Relaxed structures: Ag(001) on NaF(110) (rock salt structure)

The metal film is strained to fit the substrate, and the learned potential PET-MAD placed it. DFT then relaxed the substrate's upper half and the film's two nearest planes, with the rest of the film rigid.

The substrate's slab alone (36 F and 36 Na atoms), relaxed in r2SCAN+rVV10:
72
Lattice="-6.4639 0 0 -3.2319 -13.712 0 0 0 27.9471" pbc="T T F"
F -6.464 -11.43 5.5
F -3.232 -11.43 5.5
Na -6.463 -9.145 5.534
Na -3.231 -9.145 5.534
F -6.464 -6.859 5.5
F -3.232 -6.859 5.5
Na -6.463 -4.574 5.534
Na -3.231 -4.574 5.534
F -6.464 -2.288 5.5
F -3.232 -2.288 5.5
Na -6.463 -0.003 5.534
Na -3.231 -0.003 5.534
Na -8.08 -11.429 7.053
Na -4.848 -11.429 7.053
F -8.079 -9.143 7.065
F -4.847 -9.143 7.065
Na -4.848 -6.858 7.053
Na -1.616 -6.858 7.053
F -4.847 -4.573 7.065
F -1.615 -4.573 7.065
Na -4.848 -2.288 7.053
Na -1.616 -2.288 7.053
F -4.847 -0.002 7.065
F -1.615 -0.002 7.065
F -6.464 -11.427 8.72
F -3.232 -11.427 8.72
Na -6.464 -9.141 8.72
Na -3.232 -9.141 8.72
F -6.464 -6.856 8.72
F -3.232 -6.856 8.72
Na -6.464 -4.571 8.72
Na -3.232 -4.571 8.72
F -6.464 -2.285 8.72
F -3.232 -2.285 8.72
Na -3.232 0 8.72
Na 0 0 8.72
Na -8.08 -11.427 10.336
Na -4.848 -11.427 10.336
F -8.08 -9.141 10.336
F -4.848 -9.141 10.336
Na -4.848 -6.856 10.336
Na -1.616 -6.856 10.336
F -4.848 -4.571 10.336
F -1.616 -4.571 10.336
Na -4.848 -2.285 10.336
Na -1.616 -2.285 10.336
F -4.848 0 10.336
F -1.616 0 10.336
F -6.466 -11.425 11.993
F -3.234 -11.425 11.993
Na -6.465 -9.141 12.001
Na -3.233 -9.141 12.001
F -6.466 -6.854 11.993
F -3.234 -6.854 11.993
Na -6.465 -4.57 12.001
Na -3.233 -4.57 12.001
F -6.466 -2.284 11.993
F -3.234 -2.284 11.993
Na -3.233 0 12.001
Na -0.001 0 12.001
F -8.083 -13.71 13.549
F -4.851 -13.71 13.549
Na -8.086 -11.428 13.523
Na -4.854 -11.428 13.523
F -8.083 -9.139 13.549
F -4.851 -9.139 13.549
Na -4.854 -6.857 13.523
Na -1.622 -6.857 13.523
F -4.851 -4.568 13.549
F -1.619 -4.568 13.549
Na -4.854 -2.286 13.523
Na -1.622 -2.286 13.523

The strained film alone (44 Ag atoms), relaxed in r2SCAN+rVV10:
44
Lattice="-6.4639 0 0 -3.2319 -13.712 0 0 0 27.9471" pbc="T T F"
Ag -5.139 -13.004 15.711
Ag -8.959 -11.757 15.711
Ag -6.314 -10.511 15.711
Ag -3.67 -9.264 15.711
Ag -7.49 -8.017 15.711
Ag -4.845 -6.771 15.711
Ag -2.201 -5.524 15.711
Ag -6.02 -4.278 15.711
Ag -3.376 -3.031 15.711
Ag -0.732 -1.785 15.711
Ag -4.551 -0.538 15.711
Ag -3.227 -13.627 17.782
Ag -7.047 -12.38 17.782
Ag -4.403 -11.134 17.782
Ag -8.222 -9.887 17.782
Ag -5.578 -8.641 17.782
Ag -2.934 -7.394 17.782
Ag -6.753 -6.148 17.782
Ag -4.109 -4.901 17.782
Ag -1.465 -3.655 17.782
Ag -5.284 -2.408 17.782
Ag -2.64 -1.162 17.782
Ag -5.137 -13.004 19.896
Ag -8.957 -11.758 19.896
Ag -6.312 -10.511 19.896
Ag -3.668 -9.265 19.896
Ag -7.488 -8.018 19.896
Ag -4.843 -6.771 19.896
Ag -2.199 -5.525 19.896
Ag -6.019 -4.278 19.896
Ag -3.374 -3.032 19.896
Ag -0.73 -1.785 19.896
Ag -4.55 -0.539 19.896
Ag -3.227 -13.627 21.934
Ag -7.047 -12.381 21.934
Ag -4.403 -11.134 21.934
Ag -8.222 -9.888 21.934
Ag -5.578 -8.641 21.934
Ag -2.934 -7.395 21.934
Ag -6.753 -6.148 21.934
Ag -4.109 -4.902 21.934
Ag -1.465 -3.655 21.934
Ag -5.284 -2.409 21.934
Ag -2.64 -1.162 21.934
